Relaxed crystal structures

Fe17Ni12 (I-43m), relaxed in r2SCAN:
{"group": "I-43m", "cell": {"a": 8.738}, "sites": [["Fe", "2a", 0, 0, 0], ["Fe", "8c", 0.1773, 0.1773, 0.1773], ["Fe", "24g", 0.1409, 0.1409, 0.4572], ["Ni", "24g", 0.0936, 0.0936, 0.7166]]}

Fe5Ni6Ge (Immm), relaxed in r2SCAN:
{"group": "Immm", "cell": {"a": 3.596, "b": 7.012, "c": 10.794}, "sites": [["Fe", "2a", 0, 0, 0], ["Fe", "4i", 0, 0, 0.3227], ["Fe", "4j", 0.5, 0, 0.1608], ["Ni", "4h", 0, 0.2424, 0.5], ["Ni", "8l", 0, 0.2536, 0.1674], ["Ge", "2d", 0.5, 0, 0.5]]}

Fe5Ni6Ga (Immm), relaxed in r2SCAN:
{"group": "Immm", "cell": {"a": 3.605, "b": 6.95, "c": 10.857}, "sites": [["Fe", "2a", 0, 0, 0], ["Fe", "4i", 0, 0, 0.3242], ["Fe", "4j", 0.5, 0, 0.1604], ["Ni", "4h", 0, 0.2423, 0.5], ["Ni", "8l", 0, 0.2534, 0.1679], ["Ga", "2d", 0.5, 0, 0.5]]}

Zr2Fe3Ni4 (C2/m), relaxed in r2SCAN:
{"group": "C2/m", "cell": {"a": 4.716, "b": 8.327, "c": 6.417, "beta": 108.35}, "sites": [["Zr", "4i", 0.3751, 0, 0.7181], ["Fe", "2a", 0, 0, 0], ["Fe", "4e", 0.25, 0.25, 0], ["Ni", "8j", 0.1425, 0.1649, 0.3404]]}

Fe2NiGa (F-43m), relaxed in r2SCAN:
{"group": "F-43m", "cell": {"a": 5.721}, "sites": [["Fe", "4a", 0, 0, 0], ["Fe", "4c", 0.25, 0.25, 0.25], ["Ni", "4b", 0.5, 0.5, 0.5], ["Ga", "4d", 0.75, 0.75, 0.75]]}
